Relaxed structures: Nb11Mo

In Nb11Mo, every Mo atom was replaced by V, Cr, Ta or W. Each began in the structure of Nb11Mo, and the atoms and the lattice relaxed within its symmetry.

Nb11Mo (Cmmm), relaxed in PBEsol (our DFT code):
{"group": "Cmmm", "cell": {"a": 4.642, "b": 13.707, "c": 6.523}, "sites": [["Mo", "2d", 0, 0, 0.5], ["Nb", "2a", 0, 0, 0], ["Nb", "4i", 0, 0.3332, 0], ["Nb", "4j", 0, 0.3333, 0.5], ["Nb", "4l", 0, 0.5, 0.2541], ["Nb", "8n", 0, 0.1641, 0.2525]]}

Nb11Mo (Cmmm), relaxed in vdW-DF3-opt2 (Quantum ESPRESSO):
{"group": "Cmmm", "cell": {"a": 4.691, "b": 13.678, "c": 6.565}, "sites": [["Mo", "2d", 0, 0, 0.5], ["Nb", "2a", 0, 0, 0], ["Nb", "4i", 0, 0.3333, 0], ["Nb", "4j", 0, 0.3334, 0.5], ["Nb", "4l", 0, 0.5, 0.2539], ["Nb", "8n", 0, 0.1642, 0.2525]]}

Nb11Mo (Cmmm), relaxed in HSE06 (our DFT code):
{"group": "Cmmm", "cell": {"a": 4.609, "b": 13.989, "c": 6.544}, "sites": [["Mo", "2d", 0, 0, 0.5], ["Nb", "2a", 0, 0, 0], ["Nb", "4i", 0, 0.3328, 0], ["Nb", "4j", 0, 0.3323, 0.5], ["Nb", "4l", 0, 0.5, 0.2558], ["Nb", "8n", 0, 0.1628, 0.2531]]}

Nb11Mo (Cmmm), relaxed in HSE12s (our DFT code):
{"group": "Cmmm", "cell": {"a": 4.598, "b": 14.01, "c": 6.548}, "sites": [["Mo", "2d", 0, 0, 0.5], ["Nb", "2a", 0, 0, 0], ["Nb", "4i", 0, 0.3328, 0], ["Nb", "4j", 0, 0.332, 0.5], ["Nb", "4l", 0, 0.5, 0.2565], ["Nb", "8n", 0, 0.1625, 0.2533]]}

Nb11V (Cmmm), relaxed in PBEsol (our DFT code):
{"group": "Cmmm", "cell": {"a": 4.628, "b": 13.686, "c": 6.502}, "sites": [["Nb", "2a", 0, 0, 0], ["Nb", "4i", 0, 0.3334, 0], ["Nb", "4j", 0, 0.3359, 0.5], ["Nb", "4l", 0, 0.5, 0.2538], ["Nb", "8n", 0, 0.1643, 0.2529], ["V", "2d", 0, 0, 0.5]]}

Nb11V (Cmmm), relaxed in HSE06 (our DFT code):
{"group": "Cmmm", "cell": {"a": 4.634, "b": 13.857, "c": 6.527}, "sites": [["Nb", "2a", 0, 0, 0], ["Nb", "4i", 0, 0.3345, 0], ["Nb", "4j", 0, 0.3366, 0.5], ["Nb", "4l", 0, 0.5, 0.2554], ["Nb", "8n", 0, 0.1624, 0.2533], ["V", "2d", 0, 0, 0.5]]}

Nb11V (Cmmm), relaxed in HSE12s (our DFT code) (doubtful: it relaxed to a cell whose proportions differ from the given one's by over 8%):
{"group": "Cmmm", "cell": {"a": 4.826, "b": 13.182, "c": 6.592}, "sites": [["Nb", "2a", 0, 0, 0], ["Nb", "4i", 0, 0.3333, 0], ["Nb", "4j", 0, 0.3353, 0.5], ["Nb", "4l", 0, 0.5, 0.2527], ["Nb", "8n", 0, 0.1631, 0.2551], ["V", "2d", 0, 0, 0.5]]}

Nb11Cr (Cmmm), relaxed in PBEsol (our DFT code):
{"group": "Cmmm", "cell": {"a": 4.619, "b": 13.607, "c": 6.488}, "sites": [["Cr", "2d", 0, 0, 0.5], ["Nb", "2a", 0, 0, 0], ["Nb", "4i", 0, 0.3332, 0], ["Nb", "4j", 0, 0.3353, 0.5], ["Nb", "4l", 0, 0.5, 0.257], ["Nb", "8n", 0, 0.1621, 0.2551]]}

Nb11Cr (Cmmm), relaxed in HSE06 (our DFT code):
{"group": "Cmmm", "cell": {"a": 4.739, "b": 13.337, "c": 6.564}, "sites": [["Cr", "2d", 0, 0, 0.5], ["Nb", "2a", 0, 0, 0], ["Nb", "4i", 0, 0.3341, 0], ["Nb", "4j", 0, 0.3343, 0.5], ["Nb", "4l", 0, 0.5, 0.2586], ["Nb", "8n", 0, 0.1598, 0.2569]]}

Nb11Cr (Cmmm), relaxed in HSE12s (our DFT code):
{"group": "Cmmm", "cell": {"a": 4.767, "b": 13.299, "c": 6.558}, "sites": [["Cr", "2d", 0, 0, 0.5], ["Nb", "2a", 0, 0, 0], ["Nb", "4i", 0, 0.3346, 0], ["Nb", "4j", 0, 0.3333, 0.5], ["Nb", "4l", 0, 0.5, 0.2585], ["Nb", "8n", 0, 0.1596, 0.2569]]}

Nb11Ta (Cmmm), relaxed in PBEsol (our DFT code):
{"group": "Cmmm", "cell": {"a": 4.655, "b": 13.806, "c": 6.545}, "sites": [["Nb", "2a", 0, 0, 0], ["Nb", "4i", 0, 0.3333, 0], ["Nb", "4j", 0, 0.3348, 0.5], ["Nb", "4l", 0, 0.5, 0.2488], ["Nb", "8n", 0, 0.1674, 0.25], ["Ta", "2d", 0, 0, 0.5]]}

Nb11Ta (Cmmm), relaxed in vdW-DF3-opt2 (Quantum ESPRESSO):
{"group": "Cmmm", "cell": {"a": 4.685, "b": 13.852, "c": 6.576}, "sites": [["Nb", "2a", 0, 0, 0], ["Nb", "4i", 0, 0.3333, 0], ["Nb", "4j", 0, 0.3348, 0.5], ["Nb", "4l", 0, 0.5, 0.2488], ["Nb", "8n", 0, 0.1674, 0.25], ["Ta", "2d", 0, 0, 0.5]]}

Nb11Ta (Cmmm), relaxed in HSE06 (our DFT code):
{"group": "Cmmm", "cell": {"a": 4.653, "b": 13.993, "c": 6.58}, "sites": [["Nb", "2a", 0, 0, 0], ["Nb", "4i", 0, 0.3335, 0], ["Nb", "4j", 0, 0.3358, 0.5], ["Nb", "4l", 0, 0.5, 0.2479], ["Nb", "8n", 0, 0.1678, 0.2498], ["Ta", "2d", 0, 0, 0.5]]}

Nb11Ta (Cmmm), relaxed in HSE12s (our DFT code):
{"group": "Cmmm", "cell": {"a": 4.654, "b": 13.982, "c": 6.583}, "sites": [["Nb", "2a", 0, 0, 0], ["Nb", "4i", 0, 0.3335, 0], ["Nb", "4j", 0, 0.3357, 0.5], ["Nb", "4l", 0, 0.5, 0.2478], ["Nb", "8n", 0, 0.1679, 0.2498], ["Ta", "2d", 0, 0, 0.5]]}

Nb11W (Cmmm), relaxed in r2SCAN (our DFT code):
{"group": "Cmmm", "cell": {"a": 4.637, "b": 14.02, "c": 6.572}, "sites": [["Nb", "2a", 0, 0, 0], ["Nb", "4i", 0, 0.3331, 0], ["Nb", "4j", 0, 0.334, 0.5], ["Nb", "4l", 0, 0.5, 0.254], ["Nb", "8n", 0, 0.1642, 0.2528], ["W", "2d", 0, 0, 0.5]]}

Nb11W (Cmmm), relaxed in PBEsol (our DFT code):
{"group": "Cmmm", "cell": {"a": 4.625, "b": 13.784, "c": 6.522}, "sites": [["Nb", "2a", 0, 0, 0], ["Nb", "4i", 0, 0.3332, 0], ["Nb", "4j", 0, 0.3343, 0.5], ["Nb", "4l", 0, 0.5, 0.2533], ["Nb", "8n", 0, 0.1647, 0.2524], ["W", "2d", 0, 0, 0.5]]}

Nb11W (Cmmm), relaxed in HSE06 (our DFT code):
{"group": "Cmmm", "cell": {"a": 4.617, "b": 13.981, "c": 6.55}, "sites": [["Nb", "2a", 0, 0, 0], ["Nb", "4i", 0, 0.333, 0], ["Nb", "4j", 0, 0.3339, 0.5], ["Nb", "4l", 0, 0.5, 0.2543], ["Nb", "8n", 0, 0.1638, 0.253], ["W", "2d", 0, 0, 0.5]]}

Nb11W (Cmmm), relaxed in HSE12s (our DFT code):
{"group": "Cmmm", "cell": {"a": 4.612, "b": 13.984, "c": 6.553}, "sites": [["Nb", "2a", 0, 0, 0], ["Nb", "4i", 0, 0.3329, 0], ["Nb", "4j", 0, 0.3337, 0.5], ["Nb", "4l", 0, 0.5, 0.2546], ["Nb", "8n", 0, 0.1637, 0.2532], ["W", "2d", 0, 0, 0.5]]}
